Relaxed structures from a DFT study of interstitial H in amorphous Ga2O3

They can include metastable forms and reference structures, such as a clean host or a free molecule. Learned potentials proposed many of the starting structures, and made any amorphous part.

A periodic cell (72 Ga, 1 H and 108 O atoms, charge -1), relaxed in HSE06:
181
Lattice="12.7443 0 0 0 12.7443 0 0 0 12.7443" pbc="T T T"
Ga 8.021 12.021 0.201
O 4.17 3.913 0.304
O 3.572 11.181 0.291
O 7.611 5.17 0.596
O 10.184 7.542 0.581
O 0.968 12.477 0.644
O 10.799 3.837 0.65
O 9.029 10.468 0.656
Ga 1.771 10.805 0.665
O 6.438 11.128 0.714
O 1.585 5.236 0.793
O 5.124 6.35 0.901
Ga 8.405 6.79 0.926
Ga 11.847 12.328 0.867
Ga 8.523 3.576 0.961
Ga 5.84 4.526 1.042
Ga 6.181 9.298 1.008
Ga 2.148 1.18 1.278
O 1.019 2.653 1.436
O 6.727 2.874 1.36
O 12.674 7.432 1.356
O 8.315 0.518 1.517
Ga 11.951 2.814 1.607
Ga 2.73 3.975 1.597
Ga 4.849 11.627 1.589
O 11.205 1.079 1.714
O 11.584 10.675 1.744
O 7.285 8.114 1.829
O 3.087 7.691 2.038
Ga 1.503 6.686 2.075
O 3.37 2.425 2.252
Ga 10.971 7.108 2.308
O 1.636 10.018 2.337
Ga 6.881 1.39 2.397
O 9.493 5.892 2.354
O 4.871 9.947 2.376
Ga 9.73 10.358 2.381
O 5.344 0.35 2.471
O 9.111 3.012 2.595
O 2.722 0.039 2.725
Ga 4.532 6.502 2.679
O 5.623 4.948 2.94
Ga 9.538 1.12 2.955
O 2.974 5.323 2.96
Ga 3.239 9.26 2.974
O 10.397 8.744 3.082
O 11.834 3.848 3.201
Ga 12.691 10.194 3.154
Ga 10.03 4.42 3.332
Ga 4.095 1.332 3.47
O 8 10.134 3.534
O 9.943 11.911 3.541
H 11.563 6.445 3.61
Ga 7.019 8.544 3.708
O 0.089 11.882 3.826
O 7.816 0.995 3.946
O 1.052 6.74 3.936
O 5.342 7.72 3.906
Ga 1.667 0.047 4.28
O 5.601 2.208 4.277
O 10.606 1.695 4.372
O 8.27 7.382 4.424
Ga 5.599 4.026 4.505
Ga 11.577 0.214 4.64
Ga 12.691 3.013 4.605
Ga 2.252 5.516 4.761
Ga 9.87 8.254 4.8
O 3.136 9.217 4.756
O 12.516 9.342 4.796
O 0.412 1.29 4.938
O 1.658 3.752 4.923
Ga 8.806 11.223 4.857
O 3.069 1.334 5.038
O 9.366 4.639 5.068
Ga 0.03 7.425 5.333
Ga 6.718 0.959 5.423
O 2.492 11.67 5.472
Ga 8.076 5.927 5.56
O 9.856 9.886 5.601
O 4.164 4.266 5.709
O 6.59 4.946 5.743
O 3.335 6.747 5.692
Ga 4.56 8.256 5.66
O 10.968 7.163 5.844
O 5.305 12.415 5.836
O 6.285 9.365 5.879
Ga 2.963 2.902 6.106
O 11.909 3.699 6.132
O 7.795 12.105 6.065
Ga 2.022 9.983 6.153
O 11.008 12.123 6.214
Ga 11.597 10.295 6.339
Ga 3.619 0.09 6.486
Ga 10.119 3.69 6.477
O 0.994 5.872 6.453
Ga 6.367 11.066 6.62
O 1.012 8.311 6.735
O 6.899 2.001 6.93
O 5.595 7.192 6.906
Ga 5.044 5.412 7.043
O 8.426 7.105 6.963
O 0.516 10.835 7.12
O 9.745 2.073 7.183
O 3.43 9.279 7.232
O 3.99 1.773 7.315
Ga 0.438 4.346 7.279
Ga 2.378 6.989 7.297
Ga 7.046 8.289 7.411
Ga 10.739 0.537 7.623
O 1.977 3.387 7.631
Ga 10.177 6.967 7.678
O 11.151 9.086 7.741
O 9.728 4.966 7.796
O 8.122 9.929 7.97
O 2.8 12.028 8.038
Ga 8.166 1.484 8.191
O 3.527 5.759 8.168
O 12.432 0.836 8.292
Ga 5.441 2.33 8.278
O 5.624 10.887 8.309
O 5.709 4.196 8.375
Ga 0.033 8.264 8.395
Ga 0.893 12.101 8.422
O 11.871 6.617 8.491
Ga 3.811 10.52 8.554
O 9.303 0.125 8.726
O 12.422 3.926 8.906
Ga 9.799 9.724 8.984
O 1.804 7.381 9.086
O 6.424 0.999 9.19
O 9.564 7.763 9.325
O 6.636 8.299 9.315
Ga 2.587 3.178 9.371
Ga 8.906 4.443 9.36
O 8.181 2.791 9.523
Ga 7.046 10.123 9.55
O 10.968 11.147 9.552
O 0.456 9.408 9.714
Ga 12.527 2.188 9.777
O 1.574 1.755 9.923
Ga 11.777 5.402 9.86
O 7.609 5.631 9.877
Ga 3.049 6.192 9.937
O 4.207 2.599 9.963
Ga 5.959 4.813 10.117
O 3.478 9.628 10.141
Ga 7.978 7.394 10.21
O 0.981 11.949 10.286
Ga 5.616 0.006 10.459
O 10.93 1.645 10.541
O 2.16 4.642 10.483
O 8.7 10.034 10.543
O 3.878 12.187 10.498
Ga 10.094 12.62 10.521
O 10.25 4.699 10.578
O 4.805 6.124 10.679
Ga 1.905 8.769 10.66
Ga 2.326 0.366 10.909
Ga 12.299 10.629 10.898
O 6.12 11.019 10.873
Ga 7.468 2.063 11.197
O 8.41 0.139 11.364
O 12.588 3.376 11.438
O 6.215 3.563 11.401
O 12.556 6.247 11.352
O 2.688 7.302 11.538
Ga 4.427 10.468 11.489
O 11.215 9.085 11.553
Ga 10.652 3.177 11.677
O 5.918 1.117 11.906
Ga 4.579 2.512 11.863
Ga 0.917 4.785 11.895
O 11.278 11.928 11.93
O 8.085 7.818 12
O 8.87 2.738 12.144
Ga 9.421 9.195 12.075
O 1.079 9.777 12.094
Ga 4.411 7.157 12.198
O 3.009 1.355 12.349
O 5.092 8.873 12.344
Ga 11.884 7.626 12.43

A periodic cell (72 Ga and 108 O atoms), relaxed in r2SCAN:
180
Lattice="12.7443 0 0 0 12.7443 0 0 0 12.7443" pbc="T T T"
O 3.518 11.185 0.251
Ga 7.946 12.105 0.259
O 4.154 3.879 0.377
O 10.099 7.201 0.553
O 8.965 10.521 0.631
Ga 1.733 10.797 0.626
O 0.957 12.491 0.625
O 10.867 3.939 0.691
Ga 8.21 7.034 0.697
O 6.324 11.255 0.69
O 1.564 5.228 0.755
O 5.198 6.341 0.843
Ga 11.833 12.358 0.837
O 7.778 5.301 0.884
Ga 5.908 4.507 0.981
Ga 6.094 9.438 1.027
Ga 8.721 3.694 1.077
Ga 2.174 1.147 1.279
O 1.058 2.646 1.32
O 12.652 7.42 1.254
O 6.892 2.943 1.393
O 8.37 0.556 1.573
Ga 12.012 2.847 1.615
Ga 2.679 3.933 1.6
Ga 4.685 11.74 1.629
O 11.22 1.124 1.68
O 11.56 10.7 1.697
O 7.249 8.248 1.786
Ga 1.494 6.65 2.026
O 3.081 7.662 1.958
Ga 11.045 7.163 2.138
O 3.285 2.393 2.349
O 1.594 9.962 2.272
O 4.814 10.031 2.391
Ga 9.729 10.385 2.354
O 5.419 0.42 2.45
Ga 6.958 1.469 2.465
Ga 4.523 6.465 2.621
O 9.289 3.087 2.698
O 2.851 12.666 2.66
O 5.568 4.913 2.902
O 2.9 5.321 2.939
Ga 3.209 9.24 2.907
Ga 9.638 1.14 2.993
O 10.513 8.741 2.995
Ga 12.667 10.174 3.107
O 12.054 3.758 3.259
O 10.329 6.068 3.296
Ga 4.186 1.35 3.489
O 8.078 10.155 3.495
Ga 10.298 4.305 3.631
O 10.028 11.925 3.562
O 0.162 11.878 3.744
O 0.828 6.63 3.839
O 5.307 7.726 3.814
Ga 6.986 8.617 3.758
O 7.948 1.092 3.994
O 5.696 2.224 4.258
O 8.21 7.34 4.346
Ga 1.77 12.715 4.268
O 10.794 1.678 4.399
Ga 5.599 4.041 4.493
Ga 9.884 8.09 4.649
Ga 11.658 0.117 4.694
Ga 12.711 2.816 4.7
Ga 2.143 5.463 4.72
O 3.057 9.131 4.684
O 12.596 9.334 4.769
Ga 8.913 11.184 4.883
O 3.134 1.281 5.023
O 1.66 3.668 4.964
O 0.52 1.13 5.128
O 9.319 4.479 5.217
Ga 6.817 0.987 5.443
Ga 0.034 7.376 5.354
O 2.604 11.59 5.442
Ga 8.104 5.878 5.518
Ga 4.513 8.186 5.548
O 9.905 9.747 5.499
O 3.285 6.688 5.597
O 4.201 4.209 5.738
O 6.578 4.969 5.728
O 6.324 9.355 5.688
O 10.982 7.104 5.801
O 5.37 12.447 5.802
O 7.857 12.094 6.038
Ga 2.981 2.865 6.116
O 11.899 3.665 6.149
Ga 1.983 9.933 6.078
O 10.941 12.031 6.219
Ga 11.607 10.207 6.287
O 0.994 5.855 6.414
Ga 3.674 0.052 6.492
Ga 6.403 11.044 6.51
Ga 10.132 3.645 6.65
O 0.991 8.286 6.725
O 5.577 7.213 6.82
O 6.962 2.061 6.932
O 8.432 7.067 6.924
Ga 5.073 5.401 7.029
O 0.517 10.828 7.056
O 3.392 9.152 7.168
O 3.986 1.742 7.346
O 9.759 2.008 7.296
Ga 0.459 4.325 7.263
Ga 2.425 7.023 7.259
Ga 7.051 8.28 7.303
O 2.01 3.399 7.646
Ga 10.177 6.986 7.647
Ga 10.723 0.432 7.676
O 11.154 9.036 7.705
O 8.118 9.914 7.84
O 9.732 4.954 7.913
O 2.822 11.961 8.017
O 3.563 5.798 8.141
Ga 5.476 2.338 8.232
O 5.603 10.78 8.171
O 12.432 0.791 8.288
Ga 8.139 1.449 8.269
O 5.755 4.209 8.389
O 11.862 6.578 8.44
Ga 0.043 8.207 8.395
Ga 0.91 12.063 8.394
Ga 3.8 10.412 8.472
O 9.251 0.048 8.766
O 12.411 3.877 8.881
Ga 9.806 9.769 8.878
O 6.372 0.897 9.056
O 1.79 7.368 9.061
O 6.624 8.313 9.218
O 9.562 7.81 9.294
Ga 2.618 3.168 9.377
Ga 8.865 4.418 9.45
Ga 7.01 10.153 9.424
O 11.011 11.155 9.496
O 8.091 2.77 9.624
O 0.414 9.372 9.709
Ga 12.532 2.142 9.763
Ga 11.737 5.352 9.794
O 1.602 1.74 9.917
Ga 3.045 6.2 9.915
O 4.275 2.699 9.999
O 7.591 5.632 9.975
Ga 7.956 7.412 10.101
O 3.46 9.625 10.109
Ga 5.917 4.795 10.159
O 0.994 11.927 10.27
O 8.693 10.225 10.385
Ga 5.654 0.035 10.458
O 10.914 1.64 10.544
O 2.163 4.644 10.462
O 3.906 12.218 10.5
Ga 10.056 12.619 10.536
O 10.246 4.697 10.624
O 4.793 6.155 10.667
Ga 1.884 8.765 10.656
O 6.124 11.015 10.802
Ga 2.334 0.345 10.914
Ga 12.303 10.632 10.874
O 12.54 6.229 11.27
O 8.388 0.22 11.424
Ga 7.508 2.137 11.372
O 12.604 3.34 11.431
Ga 4.416 10.504 11.447
O 2.662 7.303 11.535
O 6.237 3.707 11.604
O 11.121 9.078 11.587
Ga 10.706 3.189 11.711
O 5.935 1.186 11.887
Ga 4.552 2.531 11.895
Ga 0.913 4.777 11.856
O 8.056 8.016 11.863
Ga 9.342 9.438 11.913
O 11.235 11.898 11.911
O 1.018 9.781 12.062
O 8.936 2.827 12.238
Ga 4.392 7.187 12.196
Ga 11.751 7.533 12.315
O 5.059 8.913 12.343
O 3.041 1.336 12.357

A periodic cell (72 Ga, 1 H and 108 O atoms, charge +1), relaxed in r2SCAN:
181
Lattice="12.7443 0 0 0 12.7443 0 0 0 12.7443" pbc="T T T"
Ga 7.899 12.076 0.249
O 4.111 3.915 0.336
O 3.474 11.165 0.255
O 11.193 3.741 0.405
O 0.954 12.419 0.531
O 9.785 7.667 0.598
O 8.934 10.523 0.633
Ga 8.027 7.036 0.729
Ga 1.718 10.729 0.664
O 6.269 11.258 0.721
Ga 11.826 12.296 0.778
O 1.592 5.329 0.872
O 7.627 5.274 0.862
O 5.133 6.345 0.942
Ga 8.389 3.602 1.083
Ga 5.753 4.526 1.136
Ga 6.015 9.457 1.092
Ga 2.193 1.115 1.273
O 1.095 2.603 1.346
O 12.662 7.562 1.356
O 6.693 2.916 1.501
O 8.298 0.559 1.566
Ga 12.035 2.711 1.62
Ga 2.64 3.923 1.624
O 11.551 10.652 1.629
Ga 4.621 11.742 1.645
O 11.217 1.026 1.682
O 7.119 8.241 1.844
Ga 10.933 7.317 1.963
O 3.046 7.668 2.083
Ga 1.468 6.671 2.169
O 3.379 2.384 2.287
O 1.536 9.948 2.318
Ga 9.696 10.383 2.34
O 4.742 10.055 2.429
Ga 6.874 1.381 2.494
O 9.397 3.101 2.49
O 5.362 0.342 2.575
Ga 4.473 6.493 2.737
O 2.777 12.657 2.657
Ga 9.591 1.135 2.958
O 5.582 4.96 3.005
O 2.936 5.268 3.014
O 10.319 6.082 3.048
Ga 3.159 9.27 2.972
O 10.621 8.817 3.074
Ga 12.565 10.084 3.127
O 12.062 3.722 3.205
Ga 4.131 1.354 3.538
Ga 10.318 4.353 3.486
O 8.09 10.115 3.52
O 9.987 11.909 3.539
Ga 7 8.589 3.794
O 0.092 11.794 3.758
O 0.822 6.548 3.921
O 5.313 7.746 3.88
O 7.93 1.175 3.999
O 5.649 2.191 4.325
O 8.255 7.305 4.321
Ga 1.698 12.661 4.257
O 10.724 1.676 4.361
Ga 5.612 4.002 4.541
Ga 11.595 0.109 4.625
Ga 0.003 2.837 4.676
Ga 9.919 8.062 4.672
O 3.058 9.136 4.74
Ga 2.185 5.413 4.774
O 12.641 9.286 4.835
Ga 8.933 11.141 4.903
O 0.46 1.113 5.036
O 3.08 1.26 5.05
O 1.693 3.629 4.991
O 9.365 4.482 5.089
Ga 0.054 7.345 5.404
Ga 6.797 0.958 5.456
Ga 8.145 5.861 5.521
O 9.902 9.7 5.548
O 2.548 11.576 5.451
O 3.287 6.708 5.568
Ga 4.533 8.191 5.594
O 6.36 9.352 5.744
O 4.21 4.197 5.772
O 6.662 4.873 5.776
O 11.006 7.029 5.801
O 5.364 12.4 5.804
O 7.867 12.089 6.022
O 11.941 3.643 6.138
Ga 1.967 9.905 6.098
Ga 2.994 2.841 6.178
O 10.921 11.98 6.167
Ga 11.605 10.153 6.314
Ga 3.663 0.014 6.466
Ga 10.153 3.604 6.515
O 1.035 5.816 6.475
Ga 6.426 11.041 6.549
O 5.652 7.168 6.785
O 0.999 8.244 6.803
O 8.49 7.076 6.904
O 6.887 1.954 7.011
Ga 5.174 5.358 7.017
O 0.502 10.779 7.075
O 9.778 1.977 7.209
Ga 2.452 7.02 7.234
O 3.427 9.145 7.189
Ga 0.441 4.314 7.323
Ga 7.097 8.27 7.299
O 3.997 1.681 7.353
Ga 10.677 0.353 7.608
O 1.992 3.348 7.709
Ga 10.231 6.895 7.686
O 11.166 8.952 7.738
O 9.748 4.931 7.774
O 8.14 9.931 7.885
O 3.654 5.811 8.033
O 2.827 11.925 8.015
O 12.419 0.707 8.204
O 5.634 10.852 8.228
Ga 8.189 1.536 8.25
Ga 5.411 2.289 8.345
O 5.714 4.155 8.439
Ga 0.943 12.001 8.37
Ga 0.026 8.142 8.457
Ga 3.843 10.404 8.493
O 11.916 6.485 8.584
O 9.238 0.1 8.772
O 12.368 3.826 8.907
Ga 9.777 9.668 8.908
O 1.942 7.36 9.093
O 6.615 8.318 9.184
O 9.552 7.742 9.31
O 6.475 1.092 9.375
Ga 9.005 4.479 9.375
O 10.943 11.157 9.368
Ga 12.468 2.058 9.522
Ga 2.557 3.144 9.467
Ga 7.042 10.14 9.485
O 8.308 2.811 9.609
O 0.449 9.361 9.73
Ga 3.331 6.215 9.774
O 7.668 5.612 9.902
O 4.173 2.479 10.008
O 1.457 1.791 10.085
Ga 11.966 5.338 10.099
Ga 7.919 7.406 10.109
O 3.503 9.562 10.122
Ga 6.035 4.793 10.153
O 0.974 11.877 10.254
O 2.45 4.733 10.424
Ga 5.574 0.018 10.537
O 8.729 10.094 10.477
O 3.842 12.166 10.5
Ga 9.986 12.576 10.513
O 10.998 1.682 10.568
O 10.31 4.7 10.646
Ga 1.955 8.641 10.566
O 4.992 6.243 10.652
Ga 12.189 10.69 10.699
O 6.109 11.006 10.839
Ga 2.279 0.334 10.952
Ga 7.416 2.04 11.201
O 0.082 6.748 11.251
O 8.374 0.202 11.418
O 0.139 4.203 11.409
O 6.198 3.573 11.475
Ga 4.401 10.476 11.477
Ga 10.436 3.088 11.631
O 2.726 7.141 11.573
O 11.185 9.242 11.616
Ga 1.447 5.53 11.812
O 11.246 11.968 11.811
Ga 4.547 2.499 11.91
O 7.824 7.964 11.859
O 5.89 1.109 12.012
Ga 9.357 9.22 12.065
H 12.314 4.159 12.248
Ga 4.48 7.154 12.221
O 1.149 9.46 12.18
O 8.758 2.789 12.258
O 3.043 1.297 12.369
Ga 12.467 8.187 12.352
O 4.992 8.906 12.404

A periodic cell (72 Ga, 1 H and 108 O atoms, charge +1), relaxed in HSE06:
181
Lattice="12.7443 0 0 0 12.7443 0 0 0 12.7443" pbc="T T T"
Ga 7.942 12.056 0.24
O 4.117 3.91 0.329
O 3.504 11.164 0.265
O 11.219 3.676 0.38
O 9.807 7.697 0.582
O 8.969 10.513 0.643
O 0.963 12.395 0.555
Ga 8.084 6.992 0.727
Ga 1.747 10.723 0.672
O 6.32 11.213 0.708
O 7.593 5.252 0.823
Ga 11.839 12.265 0.798
O 1.612 5.341 0.869
O 5.092 6.339 0.952
Ga 8.362 3.588 1.066
Ga 5.738 4.529 1.15
Ga 6.04 9.411 1.064
Ga 2.198 1.121 1.283
O 1.099 2.602 1.374
O 12.642 7.543 1.38
O 6.671 2.913 1.505
O 8.278 0.547 1.553
Ga 12.035 2.672 1.622
Ga 2.644 3.928 1.621
Ga 4.705 11.709 1.61
O 11.229 0.989 1.703
O 11.568 10.62 1.67
O 7.138 8.198 1.821
Ga 10.908 7.278 1.98
O 3.03 7.675 2.133
Ga 1.461 6.67 2.177
O 3.395 2.401 2.278
O 1.576 9.973 2.341
O 4.774 10.03 2.403
Ga 9.712 10.336 2.353
Ga 6.852 1.37 2.476
O 9.354 3.037 2.462
O 5.335 0.34 2.553
O 10.108 5.897 2.693
Ga 4.456 6.49 2.743
O 2.741 12.711 2.702
Ga 9.556 1.105 2.947
O 5.563 4.959 3.012
O 2.917 5.277 3.019
Ga 3.191 9.28 2.995
O 10.57 8.746 3.1
Ga 12.616 10.118 3.148
O 12.03 3.699 3.204
Ga 10.273 4.296 3.439
Ga 4.1 1.345 3.532
O 8.085 10.071 3.525
O 9.96 11.881 3.525
Ga 7.015 8.537 3.747
O 0.082 11.82 3.782
O 0.796 6.555 3.928
O 5.323 7.741 3.874
O 7.88 1.119 3.984
O 5.624 2.183 4.326
O 8.28 7.297 4.325
Ga 1.676 12.701 4.276
O 10.646 1.661 4.358
Ga 5.617 3.994 4.543
Ga 11.577 0.144 4.614
Ga 0.041 2.898 4.675
Ga 9.882 8.14 4.747
Ga 2.179 5.452 4.782
O 3.122 9.206 4.767
O 12.612 9.303 4.833
Ga 8.888 11.153 4.878
O 0.431 1.165 4.996
O 1.712 3.67 5.009
O 3.071 1.291 5.071
O 9.401 4.506 5.074
Ga 0.049 7.378 5.406
Ga 6.766 0.947 5.453
Ga 8.158 5.858 5.519
O 2.51 11.618 5.479
O 3.271 6.754 5.558
Ga 4.564 8.201 5.595
O 9.893 9.766 5.579
O 4.227 4.219 5.777
O 6.684 4.859 5.767
O 10.999 7.05 5.779
O 6.34 9.347 5.779
O 5.34 12.396 5.815
O 7.835 12.074 6.016
O 11.963 3.659 6.145
Ga 1.998 9.933 6.131
Ga 3.016 2.866 6.19
O 10.962 12.017 6.172
Ga 11.615 10.193 6.327
Ga 3.65 0.037 6.477
Ga 10.176 3.627 6.502
O 1.038 5.844 6.488
Ga 6.398 11.038 6.559
O 5.67 7.151 6.77
O 0.998 8.268 6.797
O 8.506 7.099 6.881
O 6.883 1.925 7.018
Ga 5.186 5.356 7.021
O 0.512 10.777 7.106
O 9.789 2.01 7.202
Ga 2.46 7.055 7.236
O 3.419 9.153 7.22
Ga 0.463 4.333 7.328
Ga 7.098 8.271 7.303
O 4.006 1.695 7.361
Ga 10.694 0.397 7.591
O 2.008 3.366 7.715
Ga 10.235 6.899 7.689
O 11.167 8.972 7.734
O 9.75 4.946 7.763
O 8.134 9.928 7.904
O 3.667 5.85 8.025
O 2.828 11.935 8.025
O 12.428 0.719 8.214
Ga 8.206 1.548 8.238
O 5.628 10.854 8.243
Ga 5.419 2.288 8.358
O 5.706 4.154 8.439
Ga 0.947 12.013 8.384
Ga 0.026 8.163 8.456
Ga 3.839 10.417 8.514
O 11.914 6.507 8.595
O 9.271 0.129 8.76
O 12.385 3.842 8.907
Ga 9.768 9.668 8.914
O 1.94 7.371 9.092
O 6.62 8.305 9.181
O 9.552 7.741 9.299
O 6.484 1.103 9.398
Ga 9.011 4.484 9.364
O 10.922 11.151 9.401
Ga 12.477 2.076 9.522
Ga 2.561 3.148 9.474
Ga 7.037 10.125 9.492
O 8.314 2.819 9.59
Ga 3.327 6.218 9.766
O 0.444 9.357 9.752
O 7.673 5.614 9.883
O 4.167 2.471 10.013
O 1.459 1.797 10.084
Ga 6.045 4.794 10.149
Ga 11.969 5.35 10.105
Ga 7.928 7.407 10.111
O 3.486 9.573 10.134
O 0.973 11.883 10.262
O 2.447 4.741 10.415
Ga 5.57 0.015 10.539
O 8.713 10.047 10.489
O 3.841 12.167 10.508
Ga 10.013 12.595 10.509
O 11.005 1.684 10.555
O 10.317 4.688 10.633
O 4.988 6.228 10.647
Ga 1.949 8.635 10.577
Ga 12.182 10.69 10.71
O 6.098 11.003 10.832
Ga 2.283 0.341 10.95
Ga 7.408 2.031 11.177
O 0.085 6.755 11.265
O 8.395 0.187 11.411
O 6.196 3.551 11.442
O 0.145 4.217 11.405
Ga 4.403 10.467 11.476
Ga 10.422 3.076 11.619
O 2.735 7.135 11.561
O 11.204 9.252 11.636
Ga 1.45 5.537 11.812
O 11.262 11.976 11.826
Ga 4.552 2.493 11.91
O 7.839 7.925 11.864
O 5.887 1.101 12.01
Ga 9.37 9.203 12.073
O 8.744 2.785 12.239
H 12.321 4.131 12.235
Ga 4.486 7.139 12.209
O 1.173 9.437 12.211
O 3.033 1.295 12.372
Ga 12.468 8.185 12.379
O 4.999 8.89 12.389

A periodic cell (72 Ga, 1 H and 108 O atoms, charge +1), relaxed in r2SCAN:
181
Lattice="12.7443 0 0 0 12.7443 0 0 0 12.7443" pbc="T T T"
O 3.426 11.136 0.226
Ga 7.883 12.038 0.188
O 4.249 3.768 0.505
O 0.896 12.335 0.569
O 10.792 3.864 0.661
Ga 8.02 7.073 0.72
O 9.776 7.7 0.699
O 8.905 10.484 0.652
Ga 1.685 10.663 0.66
O 6.225 11.313 0.743
O 0.816 2.479 0.824
Ga 11.775 12.265 0.811
O 1.604 5.221 0.892
O 7.768 5.302 0.898
O 5.181 6.314 0.887
Ga 8.708 3.668 1.008
Ga 5.95 4.524 1.073
Ga 5.983 9.526 1.137
Ga 2.004 1.14 1.202
O 12.649 7.424 1.338
O 6.883 2.943 1.352
O 8.286 0.515 1.492
Ga 11.928 2.702 1.512
Ga 4.516 11.829 1.618
O 11.133 0.998 1.688
Ga 2.831 4.046 1.664
O 11.515 10.603 1.69
O 7.073 8.254 1.845
Ga 10.946 7.285 2.013
O 3.097 7.704 2.03
Ga 1.52 6.688 2.133
O 5.199 0.641 2.244
Ga 6.869 1.426 2.347
O 1.523 9.933 2.349
Ga 9.69 10.318 2.359
O 2.789 2.457 2.494
O 4.706 10.152 2.453
O 9.191 2.978 2.622
O 2.761 12.695 2.602
Ga 4.578 6.524 2.684
Ga 9.506 1.034 2.926
O 10.21 5.804 2.87
O 5.648 4.961 2.969
O 3.016 5.377 3.027
Ga 3.163 9.283 2.989
O 12.087 3.665 3.15
O 10.6 8.707 3.168
Ga 12.587 10.158 3.177
H 9.389 6.195 3.251
Ga 4.038 1.494 3.423
O 9.966 11.888 3.536
Ga 10.312 3.981 3.615
O 8.124 10.046 3.571
O 0.073 11.893 3.73
Ga 7.038 8.524 3.783
O 7.774 0.966 3.9
O 0.876 6.622 3.915
O 5.341 7.749 3.906
O 5.584 2.252 4.242
O 8.369 7.203 4.221
Ga 1.706 12.712 4.222
O 10.576 1.701 4.35
Ga 5.66 4.056 4.548
Ga 11.59 0.224 4.626
Ga 0.168 2.944 4.621
Ga 2.247 5.525 4.801
O 3.065 9.132 4.757
Ga 9.878 8.19 4.853
O 12.64 9.372 4.875
Ga 8.893 11.206 4.903
O 0.464 1.204 4.973
O 3.09 1.289 5.02
O 1.783 3.734 5.002
O 9.416 4.484 5.143
Ga 6.728 0.961 5.401
Ga 0.079 7.416 5.406
O 2.518 11.606 5.428
Ga 8.191 5.848 5.588
Ga 4.556 8.243 5.644
O 9.911 9.833 5.622
O 3.351 6.734 5.681
O 4.25 4.247 5.784
O 6.673 4.938 5.794
O 11.032 7.06 5.781
O 6.369 9.359 5.774
O 5.349 12.389 5.795
O 11.979 3.713 6.035
Ga 1.986 9.94 6.128
O 7.859 12.124 6.06
Ga 3.053 2.875 6.17
O 11.006 12.09 6.19
Ga 3.651 0.038 6.437
Ga 11.641 10.266 6.373
O 1.054 5.866 6.47
Ga 10.232 3.651 6.601
Ga 6.437 11.062 6.59
O 8.556 7.236 6.786
O 1.034 8.284 6.805
O 6.937 2.033 6.889
O 5.653 7.192 6.853
Ga 5.117 5.408 7.076
O 3.449 9.211 7.208
O 0.54 10.814 7.155
O 4.014 1.708 7.325
O 9.819 2.035 7.263
Ga 0.488 4.323 7.262
Ga 2.459 7.025 7.321
Ga 7.092 8.308 7.342
Ga 10.751 0.438 7.661
O 2.025 3.371 7.698
Ga 10.237 6.939 7.699
O 11.184 8.994 7.736
O 9.653 4.997 7.761
O 8.143 9.957 7.91
O 2.839 11.992 8.011
Ga 8.167 1.486 8.193
Ga 5.476 2.302 8.246
O 3.602 5.797 8.181
O 12.465 0.785 8.294
O 5.653 10.852 8.258
O 5.715 4.159 8.407
Ga 0.957 12.081 8.43
O 11.904 6.53 8.547
Ga 0.046 8.176 8.458
Ga 3.852 10.479 8.512
O 9.277 0.109 8.756
O 12.278 3.837 8.75
Ga 9.796 9.713 8.918
O 6.424 0.928 9.092
O 1.847 7.359 9.118
O 6.627 8.33 9.218
O 9.54 7.766 9.284
Ga 2.61 3.122 9.447
Ga 8.9 4.446 9.359
O 10.98 11.176 9.389
O 8.142 2.794 9.546
Ga 7.073 10.143 9.521
Ga 12.506 2.177 9.679
O 7.585 5.626 9.84
O 0.433 9.334 9.796
O 1.534 1.751 10.049
O 4.243 2.56 10.021
Ga 11.878 5.3 9.971
Ga 3.132 6.151 9.955
Ga 5.966 4.774 10.145
Ga 7.934 7.388 10.109
O 3.515 9.623 10.121
O 1.02 11.85 10.311
Ga 5.649 0.018 10.435
O 2.25 4.616 10.544
O 8.761 10.091 10.496
O 3.905 12.188 10.491
Ga 10.031 12.668 10.525
O 10.968 1.689 10.587
O 10.208 4.796 10.575
Ga 1.999 8.686 10.585
O 4.887 6.152 10.689
Ga 12.185 10.667 10.739
O 6.161 11.023 10.868
Ga 2.335 0.317 10.968
O 12.503 3.764 11.215
Ga 7.495 2.105 11.273
O 8.373 0.2 11.382
O 12.732 6.412 11.351
O 6.219 3.64 11.539
Ga 4.439 10.501 11.484
Ga 10.648 3.268 11.639
O 2.749 7.241 11.551
O 11.21 9.141 11.626
O 7.88 7.958 11.848
O 11.212 11.91 11.847
O 5.957 1.134 11.887
Ga 4.598 2.476 11.916
Ga 1.002 4.897 11.943
O 8.889 2.848 12.143
Ga 9.392 9.217 12.072
Ga 4.477 7.19 12.204
O 1.112 9.369 12.221
Ga 12.488 8.01 12.29
O 3.092 1.259 12.414
O 5.043 8.931 12.411
